Relaxed structures from a DFT study of these cases:
- H2O adsorbed on a full inhibitor layer of 3-hexyne (bound by hexyne + H* → C6H11*; 2.8 per nm²) on Cu2O(100) with 5.6 bridging OH per nm² (a model of copper's native oxide)
- the reaction C6H11O* + H2O → C6H12O + OH* at a full inhibitor layer of 3-hexyne (bound by hexyne + H* → C6H11*; 2.8 per nm²) on Cu2O(100) with 5.6 bridging OH per nm² (a model of copper's native oxide)
- the reaction C6H11* + H2O → C6H12O + H* at a full inhibitor layer of 3-hexyne (bound by hexyne + H* → C6H11*; 2.8 per nm²) on Cu2O(100) with 5.6 bridging OH per nm² (a model of copper's native oxide)

They can include metastable forms and reference structures, such as a clean host or a free molecule. Learned potentials proposed many of the starting structures, and made any amorphous part.

A slab (C24Cu64H58O41), relaxed in r2SCAN+rVV10 with the first 56 atoms held:
187
Lattice="11.9648 0 0 0 11.9648 0 0 0 30" pbc="T T F"
H 2.984 0.804 6.008
H 8.967 0.816 6.012
H 5.975 3.802 6.002
H 11.955 3.81 6.005
H 2.991 6.791 6.003
H 8.97 6.787 6
H 5.982 9.79 6.003
H 11.963 9.783 6.015
O 5.976 2.989 6.521
O 11.957 2.994 6.521
O 2.989 5.976 6.522
O 8.971 5.975 6.521
O 5.98 8.975 6.521
O 11.962 8.967 6.53
O 2.984 11.954 6.526
O 8.966 11.963 6.525
Cu 1.565 0.014 7.71
Cu 4.402 0.014 7.711
Cu 7.549 0.019 7.712
Cu 10.384 0.017 7.71
Cu 1.411 3.013 7.706
Cu 4.558 3.011 7.706
Cu 7.394 3.013 7.707
Cu 10.54 3.014 7.707
Cu 1.57 6.001 7.707
Cu 4.406 5.999 7.709
Cu 7.552 5.999 7.706
Cu 10.388 6.001 7.708
Cu 1.416 8.988 7.714
Cu 4.563 8.997 7.707
Cu 7.397 8.995 7.708
Cu 10.542 8.988 7.713
O 5.975 0.001 8.656
O 2.984 2.989 8.651
O 8.967 2.991 8.653
O 5.98 5.982 8.652
O 11.962 5.983 8.652
O 2.992 8.972 8.655
O 8.968 8.971 8.656
O 11.957 11.963 8.655
Cu 2.983 1.487 9.713
Cu 5.978 1.505 9.71
Cu 8.969 1.488 9.714
Cu 11.959 1.503 9.708
Cu 2.985 4.491 9.708
Cu 5.98 4.481 9.716
Cu 8.97 4.493 9.71
Cu 11.96 4.482 9.714
Cu 2.989 7.469 9.715
Cu 5.978 7.486 9.708
Cu 8.969 7.469 9.718
Cu 11.961 7.485 9.71
Cu 2.986 10.476 9.71
Cu 5.977 10.463 9.717
Cu 8.969 10.476 9.71
Cu 11.958 10.46 9.715
O 0.097 2.992 10.773
O 5.844 2.994 10.778
O 2.926 5.979 10.781
O 9 5.98 10.795
O 0.08 8.967 10.81
O 5.952 8.968 10.804
O 2.98 11.963 10.804
O 8.977 11.957 10.774
Cu 7.403 2.984 11.745
Cu 10.494 2.968 11.715
Cu 4.408 5.992 11.849
Cu 7.469 5.963 11.823
Cu 7.492 8.927 11.838
Cu 10.473 11.872 11.826
Cu 4.49 11.961 11.84
Cu 7.456 11.952 11.795
Cu 1.529 2.943 11.922
Cu 4.42 2.895 11.943
Cu 1.485 5.992 11.91
Cu 10.483 6.001 11.89
Cu 10.566 8.905 11.918
Cu 4.48 9.054 11.931
Cu 1.494 11.943 11.876
Cu 1.527 9.071 11.967
O 8.962 2.94 12.706
O 5.933 5.978 12.849
O 5.988 0.037 12.887
O 9.01 8.839 12.909
O 11.952 11.841 12.91
O 0.006 6.031 12.982
O 2.964 2.85 13.067
O 3.016 9.199 13.061
Cu 8.902 1.39 13.711
Cu 11.632 1.494 13.739
Cu 8.981 4.52 13.655
Cu 6.221 1.638 13.78
Cu 6.02 4.402 13.785
Cu 11.71 4.424 13.833
Cu 3.021 4.511 13.849
Cu 6.041 7.531 13.819
Cu 6.13 10.373 13.76
Cu 8.914 10.438 13.812
Cu 8.791 7.312 13.915
Cu 2.988 7.537 13.856
Cu 0.129 7.61 13.93
Cu 0.024 10.324 13.934
Cu 2.246 1.536 14.149
Cu 3.603 10.541 14.243
O 11.237 2.945 14.803
O 3.009 6.015 14.939
O 8.704 11.93 14.881
H 4.263 0.842 15.026
O 6.156 3.02 15.004
O 8.822 5.811 15.003
O 6.157 8.96 14.981
O 0.241 8.976 15.199
H 7.009 8.953 15.437
H 6.984 3.183 15.491
O 1.822 0.37 15.567
C 4.163 11.88 15.612
H 9.352 11.952 15.595
H 11.586 2.784 15.705
H 0.643 6.266 15.928
H 6.278 11.674 15.858
H 9.31 3.572 16.037
H 10.832 6.308 16.047
C 2.842 11.649 16.044
H 4.473 4.154 16.081
H 1.947 3.801 16.166
C 8.284 5.375 16.178
C 3.546 6.056 16.199
H 6.602 6.659 16.163
H 3.501 8.128 16.243
H 10.985 10.96 16.168
C 11.583 8.996 16.415
H 8.727 8.07 16.545
C 5.376 11.609 16.479
H 0.68 1.218 16.624
C 8.593 4.143 16.631
C 11.764 6.431 16.604
C 3.832 4.706 16.78
C 3.759 7.232 16.808
H 1.818 9.948 16.769
C 10.944 10.1 16.841
C 7.397 6.36 16.861
H 5.366 10.59 16.874
O 0.048 1.801 17.103
C 2.576 3.88 17.059
H 5.493 1.683 17.196
C 2.527 10.684 17.153
C 8.151 7.596 17.349
C 11.854 7.797 17.278
H 2.854 2.865 17.358
H 11.801 5.637 17.356
H 3.437 10.151 17.428
H 8.362 10.967 17.424
C 5.491 0.67 17.607
H 0.594 2.269 17.741
H 7.847 2.481 17.725
H 4.405 4.819 17.704
H 6.903 5.879 17.705
H 0.905 7.913 17.678
H 9.494 0.327 17.751
H 7.462 8.339 17.76
C 8.163 3.513 17.919
H 1.975 4.336 17.852
H 8.863 7.323 18.131
H 11.184 7.836 18.139
C 9.143 11.316 18.104
H 6.415 0.529 18.172
C 4.314 7.438 18.183
H 4.969 8.319 18.166
C 10.301 10.323 18.176
H 0.936 11.769 18.16
H 4.654 0.588 18.304
H 7.289 4.02 18.338
C 1.919 11.36 18.384
H 4.954 6.6 18.47
H 10.157 2.954 18.553
H 9.939 9.378 18.59
H 2.554 0.202 18.758
H 11.035 10.703 18.899
C 9.29 3.482 18.955
H 2.613 8.488 19.043
H 8.693 11.472 19.087
H 9.603 4.497 19.214
H 1.798 10.632 19.188
H 2.606 6.751 19.331
C 3.25 7.632 19.267
H 8.976 2.973 19.869
H 3.705 7.797 20.246

A slab (C24Cu64H58O41), relaxed in r2SCAN+rVV10 with the first 56 atoms held:
187
Lattice="11.9648 0 0 0 11.9648 0 0 0 30" pbc="T T F"
H 2.984 0.804 6.008
H 8.967 0.816 6.012
H 5.975 3.802 6.002
H 11.955 3.81 6.005
H 2.991 6.791 6.003
H 8.97 6.787 6
H 5.982 9.79 6.003
H 11.963 9.783 6.015
O 5.976 2.989 6.521
O 11.957 2.994 6.521
O 2.989 5.976 6.522
O 8.971 5.975 6.521
O 5.98 8.975 6.521
O 11.962 8.967 6.53
O 2.984 11.954 6.526
O 8.966 11.963 6.525
Cu 1.565 0.014 7.71
Cu 4.402 0.014 7.711
Cu 7.549 0.019 7.712
Cu 10.384 0.017 7.71
Cu 1.411 3.013 7.706
Cu 4.558 3.011 7.706
Cu 7.394 3.013 7.707
Cu 10.54 3.014 7.707
Cu 1.57 6.001 7.707
Cu 4.406 5.999 7.709
Cu 7.552 5.999 7.706
Cu 10.388 6.001 7.708
Cu 1.416 8.988 7.714
Cu 4.563 8.997 7.707
Cu 7.397 8.995 7.708
Cu 10.542 8.988 7.713
O 5.975 0.001 8.656
O 2.984 2.989 8.651
O 8.967 2.991 8.653
O 5.98 5.982 8.652
O 11.962 5.983 8.652
O 2.992 8.972 8.655
O 8.968 8.971 8.656
O 11.957 11.963 8.655
Cu 2.983 1.487 9.713
Cu 5.978 1.505 9.71
Cu 8.969 1.488 9.714
Cu 11.959 1.503 9.708
Cu 2.985 4.491 9.708
Cu 5.98 4.481 9.716
Cu 8.97 4.493 9.71
Cu 11.96 4.482 9.714
Cu 2.989 7.469 9.715
Cu 5.978 7.486 9.708
Cu 8.969 7.469 9.718
Cu 11.961 7.485 9.71
Cu 2.986 10.476 9.71
Cu 5.977 10.463 9.717
Cu 8.969 10.476 9.71
Cu 11.958 10.46 9.715
O 0.096 2.992 10.773
O 5.843 2.994 10.778
O 2.923 5.979 10.781
O 9.003 5.98 10.795
O 0.08 8.967 10.81
O 5.951 8.968 10.804
O 2.981 11.963 10.804
O 8.978 11.957 10.774
Cu 7.402 2.986 11.744
Cu 10.494 2.968 11.715
Cu 4.406 5.995 11.846
Cu 7.47 5.965 11.821
Cu 7.492 8.928 11.838
Cu 10.474 11.876 11.827
Cu 4.491 11.963 11.841
Cu 7.457 11.953 11.796
Cu 1.528 2.948 11.922
Cu 4.42 2.9 11.944
Cu 1.483 5.991 11.912
Cu 10.484 6.001 11.892
Cu 10.566 8.908 11.916
Cu 4.48 9.056 11.93
Cu 1.494 11.947 11.875
Cu 1.527 9.074 11.967
O 8.96 2.941 12.705
O 5.933 5.982 12.843
O 5.989 0.04 12.889
O 9.01 8.842 12.908
O 11.953 11.849 12.911
O 0.006 6.031 12.987
O 2.963 2.859 13.067
O 3.016 9.204 13.06
Cu 8.898 1.392 13.71
Cu 11.629 1.5 13.742
Cu 8.976 4.522 13.655
Cu 6.22 1.644 13.778
Cu 6.016 4.407 13.782
Cu 11.703 4.425 13.837
Cu 6.039 7.532 13.817
Cu 6.128 10.375 13.76
Cu 8.911 10.439 13.812
Cu 3.023 4.518 13.851
Cu 8.787 7.315 13.914
Cu 2.986 7.542 13.855
Cu 0.132 7.611 13.931
Cu 0.028 10.33 13.933
Cu 2.245 1.548 14.151
Cu 3.6 10.549 14.243
O 11.227 2.948 14.809
O 3.01 6.022 14.941
O 8.699 11.932 14.88
H 4.265 0.849 15.026
O 6.15 3.026 15.002
O 8.812 5.814 15.001
O 6.148 8.96 14.98
O 0.243 8.98 15.196
H 6.998 8.953 15.441
H 6.976 3.19 15.492
O 1.824 0.383 15.571
C 4.163 11.887 15.611
H 9.344 11.956 15.596
H 11.58 2.789 15.71
H 0.629 6.264 15.925
H 6.278 11.676 15.853
H 9.297 3.574 16.034
C 2.842 11.66 16.045
H 4.478 4.165 16.085
H 10.823 6.304 16.09
H 1.954 3.809 16.174
C 8.281 5.382 16.18
C 3.549 6.066 16.2
H 6.599 6.668 16.183
H 3.505 8.139 16.238
H 10.983 10.961 16.161
C 11.591 9.002 16.415
H 8.72 8.088 16.525
C 5.377 11.611 16.475
H 0.686 1.237 16.63
C 8.586 4.149 16.631
C 11.767 6.435 16.622
C 3.838 4.719 16.784
C 3.763 7.244 16.805
H 1.813 9.962 16.77
C 10.95 10.104 16.839
C 7.404 6.372 16.87
H 5.364 10.592 16.868
O 0.055 1.822 17.109
C 2.582 3.893 17.067
H 5.495 1.684 17.197
C 2.526 10.694 17.154
C 8.166 7.61 17.342
C 11.874 7.807 17.281
H 2.861 2.88 17.372
H 11.827 5.65 17.38
H 3.435 10.157 17.426
H 8.367 10.958 17.426
C 5.497 0.669 17.605
H 9.487 0.329 17.75
H 0.603 2.294 17.744
H 7.864 2.489 17.744
H 4.412 4.835 17.706
H 6.924 5.895 17.724
H 0.933 7.924 17.658
H 7.485 8.348 17.772
C 8.167 3.526 17.927
H 1.98 4.354 17.856
H 8.899 7.338 18.104
C 9.146 11.315 18.105
H 6.425 0.529 18.165
C 4.321 7.454 18.179
H 11.222 7.856 18.154
H 4.971 8.338 18.16
C 10.312 10.332 18.177
H 0.947 11.792 18.164
H 4.665 0.583 18.307
H 7.287 4.025 18.343
C 1.924 11.37 18.387
H 4.964 6.619 18.465
H 10.171 3.004 18.56
H 9.961 9.388 18.599
H 2.569 0.201 18.767
H 11.047 10.725 18.892
C 9.297 3.522 18.96
H 2.615 8.497 19.042
H 8.695 11.467 19.088
H 9.595 4.544 19.208
H 1.793 10.638 19.187
H 2.619 6.76 19.334
C 3.258 7.644 19.265
H 8.994 3.017 19.881
H 3.717 7.814 20.243

A slab (C24Cu64H56O40), relaxed in r2SCAN+rVV10 with the first 56 atoms held:
184
Lattice="11.9648 0 0 0 11.9648 0 0 0 30" pbc="T T F"
H 2.984 0.804 6.008
H 8.967 0.816 6.012
H 5.975 3.802 6.002
H 11.955 3.81 6.005
H 2.991 6.791 6.003
H 8.97 6.787 6
H 5.982 9.79 6.003
H 11.963 9.783 6.015
O 5.976 2.989 6.521
O 11.957 2.994 6.521
O 2.989 5.976 6.522
O 8.971 5.975 6.521
O 5.98 8.975 6.521
O 11.962 8.967 6.53
O 2.984 11.954 6.526
O 8.966 11.963 6.525
Cu 1.565 0.014 7.71
Cu 4.402 0.014 7.711
Cu 7.549 0.019 7.712
Cu 10.384 0.017 7.71
Cu 1.411 3.013 7.706
Cu 4.558 3.011 7.706
Cu 7.394 3.013 7.707
Cu 10.54 3.014 7.707
Cu 1.57 6.001 7.707
Cu 4.406 5.999 7.709
Cu 7.552 5.999 7.706
Cu 10.388 6.001 7.708
Cu 1.416 8.988 7.714
Cu 4.563 8.997 7.707
Cu 7.397 8.995 7.708
Cu 10.542 8.988 7.713
O 5.975 0.001 8.656
O 2.984 2.989 8.651
O 8.967 2.991 8.653
O 5.98 5.982 8.652
O 11.962 5.983 8.652
O 2.992 8.972 8.655
O 8.968 8.971 8.656
O 11.957 11.963 8.655
Cu 2.983 1.487 9.713
Cu 5.978 1.505 9.71
Cu 8.969 1.488 9.714
Cu 11.959 1.503 9.708
Cu 2.985 4.491 9.708
Cu 5.98 4.481 9.716
Cu 8.97 4.493 9.71
Cu 11.96 4.482 9.714
Cu 2.989 7.469 9.715
Cu 5.978 7.486 9.708
Cu 8.969 7.469 9.718
Cu 11.961 7.485 9.71
Cu 2.986 10.476 9.71
Cu 5.977 10.463 9.717
Cu 8.969 10.476 9.71
Cu 11.958 10.46 9.715
O 0.072 2.992 10.777
O 5.938 2.993 10.783
O 2.918 5.982 10.783
O 9.019 5.978 10.794
O 0.051 8.967 10.805
O 5.916 8.969 10.796
O 2.967 11.963 10.806
O 8.984 11.956 10.777
Cu 4.478 0.022 11.843
Cu 7.468 0.001 11.805
Cu 10.524 2.932 11.805
Cu 7.474 2.951 11.793
Cu 7.484 5.932 11.809
Cu 4.417 5.968 11.828
Cu 7.457 8.926 11.817
Cu 10.476 11.911 11.84
Cu 1.484 0.012 11.885
Cu 4.484 2.94 11.907
Cu 1.541 2.999 11.879
Cu 1.484 5.944 11.923
Cu 10.489 5.939 11.904
Cu 10.526 8.897 11.89
Cu 4.433 9.046 11.908
Cu 1.485 9.062 11.966
O 9.002 2.871 12.813
O 5.945 5.917 12.823
O 5.987 0.081 12.878
O 8.972 8.825 12.88
O 11.946 11.922 12.931
O 3.005 2.967 12.991
O 0.006 5.912 13.001
O 2.973 9.172 13.045
Cu 8.986 4.49 13.685
Cu 6.081 10.403 13.723
Cu 8.936 1.32 13.807
Cu 6.225 1.643 13.827
Cu 6.03 4.361 13.799
Cu 5.988 7.497 13.755
Cu 8.893 10.403 13.816
Cu 11.68 1.529 13.873
Cu 11.752 4.345 13.938
Cu 3.116 4.564 13.886
Cu 8.726 7.302 13.886
Cu 0.011 7.533 13.871
Cu 3.019 7.537 13.882
Cu 11.878 10.373 13.905
Cu 2.337 1.633 14.059
Cu 3.552 10.511 14.23
O 6.034 8.951 14.885
H 4.299 0.777 15.001
O 8.765 5.811 14.988
O 3.105 6.048 14.995
O 8.742 11.85 14.957
O 11.477 2.923 15.095
O 6.18 3.015 15.062
O 11.933 8.945 15.087
O 1.809 0.493 15.428
H 6.83 8.938 15.43
H 7.022 3.172 15.524
C 4.103 11.837 15.598
H 9.444 11.793 15.618
H 0.222 2.848 15.746
H 6.426 6.42 15.936
H 6.183 11.501 15.944
H 0.844 6.561 16.014
H 10.324 7.025 16.004
C 2.745 11.742 15.984
H 9.481 3.701 16.131
H 2.063 3.849 16.124
C 8.233 5.363 16.166
H 4.576 4.261 16.264
C 3.569 6.126 16.283
H 3.428 8.192 16.281
C 11.246 8.896 16.268
H 11.199 10.962 16.408
C 5.253 11.501 16.527
H 8.294 8.09 16.577
C 8.68 4.201 16.68
C 7.158 6.23 16.735
C 10.977 7.503 16.744
H 1.571 10.145 16.749
C 3.855 4.792 16.9
C 0.245 6.626 16.927
C 3.702 7.321 16.878
C 10.89 10.032 16.895
H 5.159 10.487 16.927
C 2.609 3.918 17.072
C 2.29 10.878 17.128
H 5.459 1.571 17.238
H 11.896 5.611 17.184
C 7.647 7.567 17.291
H 2.886 2.904 17.368
H 6.622 5.686 17.513
H 6.799 8.21 17.529
H 3.138 10.328 17.537
H 8.22 10.65 17.464
C 5.392 0.561 17.654
H 0.894 7.003 17.715
H 10.416 7.536 17.676
H 9.204 0.102 17.834
H 0.741 0.264 17.823
H 7.853 2.552 17.754
H 1.932 4.334 17.82
H 4.332 4.934 17.872
C 8.275 3.545 17.963
H 6.291 0.375 18.247
H 8.229 7.421 18.202
C 10.208 10.171 18.22
C 8.958 11.052 18.163
C 1.618 11.716 18.219
H 4.531 0.528 18.326
C 4.146 7.591 18.284
H 4.712 8.53 18.293
H 10.264 2.801 18.41
H 7.487 4.109 18.467
H 2.298 0.507 18.617
H 4.843 6.821 18.629
H 9.94 9.19 18.617
C 9.47 3.367 18.903
H 10.902 10.612 18.947
H 2.275 8.464 18.976
H 1.301 11.077 19.044
H 8.491 11.135 19.148
H 9.886 4.336 19.189
C 3.001 7.713 19.295
H 2.472 6.763 19.394
H 9.187 2.83 19.811
H 3.376 8 20.28

A slab (C18Cu64H46O40), relaxed in r2SCAN+rVV10 with the first 56 atoms held:
168
Lattice="11.9648 0 0 0 11.9648 0 0 0 30" pbc="T T F"
H 2.984 0.804 6.008
H 8.967 0.816 6.012
H 5.975 3.802 6.002
H 11.955 3.81 6.005
H 2.991 6.791 6.003
H 8.97 6.787 6
H 5.982 9.79 6.003
H 11.963 9.783 6.015
O 5.976 2.989 6.521
O 11.957 2.994 6.521
O 2.989 5.976 6.522
O 8.971 5.975 6.521
O 5.98 8.975 6.521
O 11.962 8.967 6.53
O 2.984 11.954 6.526
O 8.966 11.963 6.525
Cu 1.565 0.014 7.71
Cu 4.402 0.014 7.711
Cu 7.549 0.019 7.712
Cu 10.384 0.017 7.71
Cu 1.411 3.013 7.706
Cu 4.558 3.011 7.706
Cu 7.394 3.013 7.707
Cu 10.54 3.014 7.707
Cu 1.57 6.001 7.707
Cu 4.406 5.999 7.709
Cu 7.552 5.999 7.706
Cu 10.388 6.001 7.708
Cu 1.416 8.988 7.714
Cu 4.563 8.997 7.707
Cu 7.397 8.995 7.708
Cu 10.542 8.988 7.713
O 5.975 0.001 8.656
O 2.984 2.989 8.651
O 8.967 2.991 8.653
O 5.98 5.982 8.652
O 11.962 5.983 8.652
O 2.992 8.972 8.655
O 8.968 8.971 8.656
O 11.957 11.963 8.655
Cu 2.983 1.487 9.713
Cu 5.978 1.505 9.71
Cu 8.969 1.488 9.714
Cu 11.959 1.503 9.708
Cu 2.985 4.491 9.708
Cu 5.98 4.481 9.716
Cu 8.97 4.493 9.71
Cu 11.96 4.482 9.714
Cu 2.989 7.469 9.715
Cu 5.978 7.486 9.708
Cu 8.969 7.469 9.718
Cu 11.961 7.485 9.71
Cu 2.986 10.476 9.71
Cu 5.977 10.463 9.717
Cu 8.969 10.476 9.71
Cu 11.958 10.46 9.715
O 0.021 2.993 10.787
O 5.958 2.993 10.789
O 2.95 5.977 10.789
O 8.963 5.978 10.796
O 6.033 8.971 10.79
O 11.915 8.969 10.795
O 3.019 11.963 10.787
O 8.975 11.957 10.787
Cu 10.473 0.013 11.848
Cu 7.464 2.96 11.842
Cu 10.482 2.952 11.839
Cu 1.475 8.997 11.822
Cu 4.515 8.995 11.824
Cu 1.526 0.044 11.852
Cu 4.505 0.024 11.87
Cu 1.494 2.985 11.888
Cu 4.482 2.983 11.883
Cu 1.472 5.954 11.883
Cu 4.437 5.991 11.867
Cu 7.471 5.97 11.875
Cu 10.437 5.951 11.893
Cu 10.471 8.925 11.939
Cu 7.502 8.952 11.901
Cu 7.499 11.963 11.876
O 0.014 0.084 12.893
O 6.005 0.057 12.936
O 8.975 2.892 12.882
O 11.938 5.939 12.95
O 5.947 6.005 12.909
O 2.996 9.03 12.851
O 2.99 2.964 12.956
O 8.972 8.88 13.013
Cu 9.022 4.531 13.733
Cu 5.968 4.413 13.831
Cu 2.933 7.445 13.784
Cu 0.135 7.541 13.833
Cu 5.903 7.593 13.846
Cu 0.206 10.448 13.769
Cu 3.008 10.579 13.85
Cu 9.018 1.343 13.876
Cu 3.016 1.402 13.914
Cu 6.073 1.607 13.913
Cu 11.883 1.606 13.913
Cu 11.834 4.377 13.914
Cu 3.06 4.548 13.877
Cu 5.935 10.452 13.869
Cu 9.009 10.463 13.932
Cu 8.732 7.322 13.967
O 0.367 9.012 14.936
O 2.925 6.019 14.985
O 5.795 9.026 15.019
O 6.058 3.037 15.069
O 11.698 2.983 15.129
O 8.864 5.84 15.073
O 9.026 11.903 15.081
O 2.98 11.953 15.098
H 6.903 3.155 15.537
H 6.54 9.015 15.633
H 3.797 11.939 15.612
H 9.848 11.886 15.59
H 0.47 3.006 15.752
H 2.368 3.575 16.034
H 6.428 6.414 15.968
H 0.512 6.482 16.016
H 10.292 7.795 15.982
H 3.159 8.246 16.126
H 9.465 3.667 16.162
C 8.243 5.348 16.189
C 11.834 9.189 16.201
C 3.425 6.195 16.251
H 0.646 11.112 16.285
H 4.626 4.447 16.402
H 8.194 8.129 16.534
C 8.632 4.152 16.675
C 11.08 8.009 16.718
C 7.169 6.218 16.759
C 3.505 7.43 16.763
C 0.072 10.359 16.83
C 3.798 4.922 16.945
C 11.906 6.738 16.915
C 2.648 3.918 17.038
H 11.248 5.895 17.138
C 7.678 7.55 17.307
H 1.769 4.36 17.514
H 6.643 5.678 17.547
H 10.922 0.762 17.605
H 2.954 3.036 17.604
H 10.577 8.272 17.649
H 7.991 2.401 17.692
H 0.66 6.858 17.726
H 6.847 8.144 17.693
H 9.62 11.538 17.746
C 8.14 3.466 17.911
H 4.159 5.156 17.948
H 4.621 8.72 18.006
H 8.39 7.394 18.119
C 3.983 7.836 18.12
H 7.165 3.851 18.22
C 11.593 10.744 18.205
C 10.559 11.876 18.191
H 4.611 7.061 18.568
H 2.164 8.912 18.622
H 11.187 9.884 18.743
H 10.115 3.209 18.776
H 0.501 11.075 18.781
C 9.134 3.588 19.07
C 2.841 8.186 19.079
H 10.343 0.273 19.199
H 2.256 7.295 19.32
H 9.257 4.633 19.361
H 8.801 3.023 19.944
H 3.219 8.607 20.014

A molecule (C6H12O), relaxed in r2SCAN+rVV10:
19
C6H12O
O -1.491 0.064 -0.841
H 0.741 0.318 1.628
C 1.754 1.903 -0.781
C 0.545 1.971 0.158
C 0.189 0.643 0.754
C -0.73 -0.198 0.267
C -1.061 -1.536 0.838
C -0.738 -2.683 -0.121
H 2.63 1.529 -0.25
H 1.999 2.886 -1.19
H 1.562 1.223 -1.613
H -0.309 2.402 -0.381
H 0.755 2.683 0.961
H -0.517 -1.656 1.776
H -2.13 -1.555 1.076
H -1.289 -2.575 -1.054
H -1.003 -3.643 0.323
H 0.328 -2.698 -0.356
H -1.234 0.922 -1.195

A slab (C18Cu64H46O40), relaxed in r2SCAN+rVV10 with the first 56 atoms held:
168
Lattice="11.9648 0 0 0 11.9648 0 0 0 30" pbc="T T F"
H 2.984 0.804 6.008
H 8.967 0.816 6.012
H 5.975 3.802 6.002
H 11.955 3.81 6.005
H 2.991 6.791 6.003
H 8.97 6.787 6
H -0.001 9.783 6.015
H 5.982 9.79 6.003
O 5.976 2.989 6.521
O 11.957 2.994 6.521
O 2.989 5.976 6.522
O 8.971 5.975 6.521
O 5.98 8.975 6.521
O 11.962 8.967 6.53
O 2.984 11.954 6.526
O 8.966 11.963 6.525
Cu 1.565 0.014 7.71
Cu 4.402 0.014 7.711
Cu 7.549 0.019 7.712
Cu 10.384 0.017 7.71
Cu 1.411 3.013 7.706
Cu 4.558 3.011 7.706
Cu 7.394 3.013 7.707
Cu 10.54 3.014 7.707
Cu 1.57 6.001 7.706
Cu 4.406 5.999 7.708
Cu 7.552 5.999 7.706
Cu 10.388 6.001 7.708
Cu 1.416 8.988 7.714
Cu 4.563 8.997 7.706
Cu 7.397 8.995 7.708
Cu 10.542 8.988 7.713
O 5.975 0.001 8.656
O 2.984 2.988 8.651
O 8.967 2.99 8.653
O 5.98 5.982 8.652
O 11.962 5.983 8.652
O 2.992 8.972 8.655
O 8.968 8.971 8.656
O 11.957 11.963 8.655
Cu 2.983 1.487 9.714
Cu 5.978 1.505 9.71
Cu 8.969 1.488 9.714
Cu 11.958 1.503 9.708
Cu 2.985 4.491 9.708
Cu 5.98 4.481 9.716
Cu 8.97 4.493 9.71
Cu 11.96 4.482 9.714
Cu 2.989 7.469 9.715
Cu 5.978 7.486 9.708
Cu 8.969 7.469 9.718
Cu 11.961 7.485 9.71
Cu 2.986 10.476 9.71
Cu 5.977 10.464 9.717
Cu 8.969 10.476 9.71
Cu 11.958 10.46 9.715
O 0.025 2.992 10.787
O 5.962 2.993 10.789
O 2.955 5.977 10.79
O 8.954 5.978 10.796
O 6.032 8.972 10.79
O 11.917 8.969 10.794
O 3.011 11.962 10.787
O 8.98 11.957 10.787
Cu 7.467 2.958 11.842
Cu 10.486 2.951 11.839
Cu 1.477 8.997 11.821
Cu 4.516 8.995 11.826
Cu 1.523 0.043 11.859
Cu 4.501 0.025 11.866
Cu 7.502 0.002 11.873
Cu 10.475 0.01 11.851
Cu 1.495 2.985 11.891
Cu 4.485 2.982 11.883
Cu 1.474 5.954 11.879
Cu 4.438 5.99 11.873
Cu 7.464 5.968 11.88
Cu 10.429 5.953 11.89
Cu 10.473 8.924 11.94
Cu 7.503 8.953 11.9
O 0.013 0.08 12.903
O 6.004 0.06 12.927
O 8.979 2.891 12.881
O 11.935 5.939 12.94
O 5.945 5.998 12.921
O 2.997 9.03 12.852
O 2.993 2.965 12.956
O 8.973 8.883 13.012
Cu 9.017 4.528 13.733
Cu 5.972 4.406 13.843
Cu 2.937 7.444 13.784
Cu 0.142 7.537 13.829
Cu 5.907 7.592 13.849
Cu 0.216 10.444 13.772
Cu 3.02 10.581 13.849
Cu 9.021 1.343 13.877
Cu 3.031 1.404 13.915
Cu 6.074 1.604 13.914
Cu 11.891 1.605 13.916
Cu 11.841 4.38 13.909
Cu 3.059 4.547 13.879
Cu 5.942 10.454 13.861
Cu 9.009 10.468 13.93
Cu 8.731 7.327 13.968
O 0.387 9.004 14.933
O 2.926 6.019 14.986
O 5.813 9.031 15.016
O 6.061 3.026 15.079
O 11.708 2.988 15.127
O 8.855 5.84 15.067
O 9.028 11.904 15.082
O 3.017 11.955 15.1
H 6.905 3.14 15.548
H 6.566 9.022 15.619
H 3.844 11.938 15.596
H 9.853 11.888 15.588
H 0.483 3.015 15.746
H 2.336 3.595 16.046
H 6.434 6.411 15.984
H 0.507 6.473 16.03
H 10.302 7.808 15.981
H 3.179 8.249 16.119
H 9.489 3.682 16.163
C 8.254 5.353 16.196
C 11.859 9.188 16.201
C 3.426 6.196 16.252
H 0.7 11.097 16.279
H 4.606 4.433 16.412
H 8.203 8.129 16.545
C 8.662 4.165 16.687
C 11.089 8.018 16.72
C 7.18 6.218 16.771
C 3.517 7.432 16.76
C 0.118 10.354 16.828
C 11.903 6.741 16.927
C 2.619 3.933 17.05
C 3.784 4.922 16.952
H 11.236 5.906 17.157
C 7.686 7.551 17.318
H 1.746 4.389 17.523
H 10.981 0.766 17.591
H 2.91 3.048 17.618
H 6.659 5.675 17.56
H 10.585 8.292 17.647
H 8.028 2.425 17.731
H 0.658 6.862 17.737
H 6.854 8.144 17.701
H 9.676 11.548 17.745
C 8.205 3.488 17.941
H 4.146 5.157 17.954
H 4.637 8.719 18
H 8.397 7.396 18.131
C 3.994 7.839 18.117
C 11.648 10.752 18.202
C 10.618 11.886 18.184
H 7.251 3.893 18.288
H 4.619 7.063 18.567
H 2.181 8.926 18.612
H 10.207 3.192 18.725
H 11.245 9.898 18.751
H 0.56 11.088 18.768
C 9.247 3.594 19.058
C 2.854 8.199 19.074
H 10.406 0.29 19.19
H 9.405 4.637 19.339
H 2.265 7.314 19.321
H 8.938 3.039 19.946
H 3.235 8.625 20.005
